Relaxed crystal structures

WO(PO4) (Pnma), relaxed in r2SCAN+rVV10:
{"group": "Pnma", "cell": {"a": 11.237, "b": 5.282, "c": 6.62}, "sites": [["W", "4c", 0.0598, 0.25, 0.1675], ["P", "4c", 0.1559, 0.75, 0.4724], ["O", "4a", 0, 0, 0], ["O", "8d", 0.1256, 0.5122, 0.3524], ["O", "4c", 0.0882, 0.75, 0.6725], ["O", "4c", 0.2887, 0.75, 0.5165]]}

CrWO4 (C2/m), relaxed in r2SCAN+rVV10:
{"group": "C2/m", "cell": {"a": 9.265, "b": 5.781, "c": 4.647, "beta": 91.86}, "sites": [["W", "4g", 0, 0.2284, 0], ["Cr", "4i", 0.259, 0, 0.4905], ["O", "8j", 0.1463, 0.2452, 0.2968], ["O", "4i", 0.1132, 0, 0.7837], ["O", "4i", 0.0948, 0.5, 0.808]]}

CuWO4 (P-1), relaxed in r2SCAN+rVV10:
{"group": "P-1", "cell": {"a": 4.67, "b": 5.819, "c": 4.858, "alpha": 91.86, "beta": 92.41, "gamma": 83.21}, "sites": [["Cu", "2i", 0.4955, 0.6572, 0.2464], ["W", "2i", 0.0197, 0.1739, 0.2539], ["O", "2i", 0.2527, 0.355, 0.4279], ["O", "2i", 0.2173, 0.8816, 0.4295], ["O", "2i", 0.7357, 0.3816, 0.0944], ["O", "2i", 0.781, 0.9082, 0.0551]]}

CsOsWO6 (Imma), relaxed in r2SCAN+rVV10:
{"group": "Imma", "cell": {"a": 7.272, "b": 7.183, "c": 10.265}, "sites": [["Cs", "4e", 0, 0.25, 0.6288], ["Os", "4a", 0, 0, 0], ["W", "4c", 0.25, 0.25, 0.25], ["O", "4e", 0, 0.25, 0.9398], ["O", "4e", 0, 0.25, 0.3126], ["O", "16j", 0.1867, 0.0617, 0.1287]]}

NaOsWO6 (P21/m), relaxed in r2SCAN+rVV10:
{"group": "P2_1/m", "cell": {"a": 5.327, "b": 7.545, "c": 5.328, "beta": 90.65}, "sites": [["Na", "2e", 0.0032, 0.25, 0.9905], ["Os", "2c", 0, 0, 0.5], ["W", "2b", 0.5, 0, 0], ["O", "2e", 0.537, 0.25, 0.0333], ["O", "2e", 0.9641, 0.25, 0.4792], ["O", "4f", 0.2824, 0.0326, 0.7225], ["O", "4f", 0.7878, -0.005, 0.7916]]}

CsFeWO5 (P31), relaxed in r2SCAN+rVV10:
{"group": "P3_1", "cell": {"a": 8.104, "c": 8.161}, "sites": [["Cs", "3a", 0.6608, 0.0587, 0.3333], ["Fe", "3a", 0.129, 0.048, 0.3576], ["W", "3a", 0.3475, 0.4922, 0.5418], ["O", "3a", 0.3271, 0.2948, 0.418], ["O", "3a", 0.1281, 0.3449, 0.6591], ["O", "3a", 0.3643, 0.6524, 0.3808], ["O", "3a", 0.5588, 0.5534, 0.6459], ["O", "3a", 0.0231, 0.0604, 0.1697]]}

NaFeWO5 (P212121), relaxed in r2SCAN+rVV10:
{"group": "P2_12_12_1", "cell": {"a": 5.527, "b": 13.434, "c": 5.735}, "sites": [["Na", "4a", 0.4603, 0.1242, 0.8378], ["W", "4a", -0.0053, -0.0035, 0.849], ["Fe", "4a", 0.9183, 0.2462, 0.6458], ["O", "4a", 0.2423, 0.9824, 1.0466], ["O", "4a", 0.7462, 0.0182, 0.5537], ["O", "4a", 0.0061, 0.1345, 0.829], ["O", "4a", 0.0048, 0.3699, 0.7827], ["O", "4a", 0.5932, 0.2496, 0.6198]]}

Fe2WO6 (Pbcn), relaxed in r2SCAN+rVV10:
{"group": "Pbcn", "cell": {"a": 4.547, "b": 16.656, "c": 4.943}, "sites": [["Fe", "4c", 0, 0.0564, 0.25], ["W", "4c", 0, 0.3862, 0.25], ["Fe", "4c", 0, 0.7251, 0.25], ["O", "8d", 0.271, 0.1265, 0.4295], ["O", "8d", 0.262, 0.4591, 0.4053], ["O", "8d", 0.2742, 0.797, 0.4177]]}

LiRuWO6 (Pbcn), relaxed in r2SCAN+rVV10:
{"group": "Pbcn", "cell": {"a": 4.485, "b": 16.965, "c": 5.012}, "sites": [["Ru", "4c", 0, 0.0456, 0.25], ["Li", "4c", 0, 0.3908, 0.25], ["W", "4c", 0, 0.708, 0.25], ["O", "8d", 0.2609, 0.1287, 0.3929], ["O", "8d", 0.2768, 0.4652, 0.4287], ["O", "8d", 0.2571, 0.7848, 0.4376]]}

LiRuWO6 (Pbcn), relaxed in HSE06+D3:
{"group": "Pbcn", "cell": {"a": 4.478, "b": 16.863, "c": 4.968}, "sites": [["Ru", "4c", 0, 0.0452, 0.25], ["Li", "4c", 0, 0.3919, 0.25], ["W", "4c", 0, 0.7071, 0.25], ["O", "8d", 0.2616, 0.128, 0.3936], ["O", "8d", 0.2782, 0.465, 0.4281], ["O", "8d", 0.2585, 0.7843, 0.4394]]}

NaRuWO6 (P21/m), relaxed in r2SCAN+rVV10:
{"group": "P2_1/m", "cell": {"a": 10.778, "b": 7.325, "c": 5.356, "beta": 88.12}, "sites": [["Na", "2e", 0.0405, 0.25, 0.5371], ["Na", "2e", 0.5389, 0.25, 0.9637], ["Ru", "4f", 0.1327, 0.9977, 0.0438], ["W", "4f", 0.6439, 0.997, 0.4598], ["O", "4f", 0.9732, 0.0406, 0.2278], ["O", "4f", 0.4783, 0.045, 0.2842], ["O", "4f", 0.2203, 0.0502, 0.3632], ["O", "4f", 0.7158, 0.0547, 0.1436], ["O", "2e", 0.1437, 0.25, 0.9698], ["O", "2e", 0.6447, 0.25, 0.5484], ["O", "2e", 0.1217, 0.75, 0.1493], ["O", "2e", 0.6298, 0.75, 0.3502]]}

LiOsWO6 (Pbcn), relaxed in r2SCAN+rVV10:
{"group": "Pbcn", "cell": {"a": 4.498, "b": 17.018, "c": 5.043}, "sites": [["Os", "4c", 0, 0.0475, 0.25], ["Li", "4c", 0, 0.3925, 0.25], ["W", "4c", 0, 0.7102, 0.25], ["O", "8d", 0.2602, 0.1295, 0.3867], ["O", "8d", 0.2779, 0.4655, 0.4274], ["O", "8d", 0.2551, 0.7847, 0.4372]]}

LiOsWO6 (Pbcn), relaxed in HSE06+D3:
{"group": "Pbcn", "cell": {"a": 4.49, "b": 16.946, "c": 4.999}, "sites": [["Os", "4c", 0, 0.0468, 0.25], ["Li", "4c", 0, 0.3939, 0.25], ["W", "4c", 0, 0.7088, 0.25], ["O", "8d", 0.2616, 0.1291, 0.3894], ["O", "8d", 0.278, 0.4649, 0.4258], ["O", "8d", 0.2561, 0.7839, 0.4402]]}

MnWO4 (P2/c), relaxed in r2SCAN+rVV10:
{"group": "P2/c", "cell": {"a": 4.756, "b": 5.717, "c": 4.97, "beta": 91.02}, "sites": [["Mn", "2f", 0.5, 0.6796, 0.25], ["W", "2e", 0, 0.1807, 0.25], ["O", "4g", 0.2144, 0.1042, 0.9408], ["O", "4g", 0.2546, 0.3765, 0.3983]]}

MnWO4 (P2/c), relaxed in r2SCAN+U+rVV10:
{"group": "P2/c", "cell": {"a": 4.805, "b": 5.74, "c": 4.988, "beta": 91.1}, "sites": [["Mn", "2f", 0.5, 0.6816, 0.25], ["W", "2e", 0, 0.1805, 0.25], ["O", "4g", 0.2114, 0.1027, 0.9422], ["O", "4g", 0.2522, 0.3756, 0.3959]]}

LiOsWO6 (R3), relaxed in r2SCAN+rVV10:
{"group": "R3", "cell": {"a": 5.057, "c": 13.304}, "sites": [["Os", "3a", 0, 0, 0], ["W", "3a", 0, 0, 0.4996], ["Li", "3a", 0, 0, 0.217], ["O", "9b", 0.6196, -0.0005, 0.2514], ["O", "9b", 0.3963, -0.004, 0.7553]]}

LiOsWO6 (P42nm), relaxed in r2SCAN+rVV10:
{"group": "P4_2nm", "cell": {"a": 4.673, "c": 8.856}, "sites": [["Li", "2a", 0, 0, 0], ["Os", "2a", 0, 0, 0.3267], ["W", "2a", 0, 0, 0.6696], ["O", "4c", 0.3154, 0.3154, -0.0015], ["O", "4c", 0.2925, 0.2925, 0.3147], ["O", "4c", 0.291, 0.291, 0.6766]]}

LiOsWO6 (P21/c), relaxed in r2SCAN+rVV10:
{"group": "P2_1/c", "cell": {"a": 4.923, "b": 4.518, "c": 16.749, "beta": 92.01}, "sites": [["Os", "4e", 0.2222, -0.0008, 0.0392], ["Li", "4e", 0.2658, 0.02, 0.3856], ["W", "4e", 0.2462, 0.0101, 0.7057], ["O", "4e", 0.3865, 0.2661, 0.1252], ["O", "4e", 0.1, 0.7532, 0.1264], ["O", "4e", 0.428, 0.2954, 0.4607], ["O", "4e", 0.0831, 0.7707, 0.4596], ["O", "4e", 0.4359, 0.2469, 0.7843], ["O", "4e", 0.0691, 0.7252, 0.7857]]}
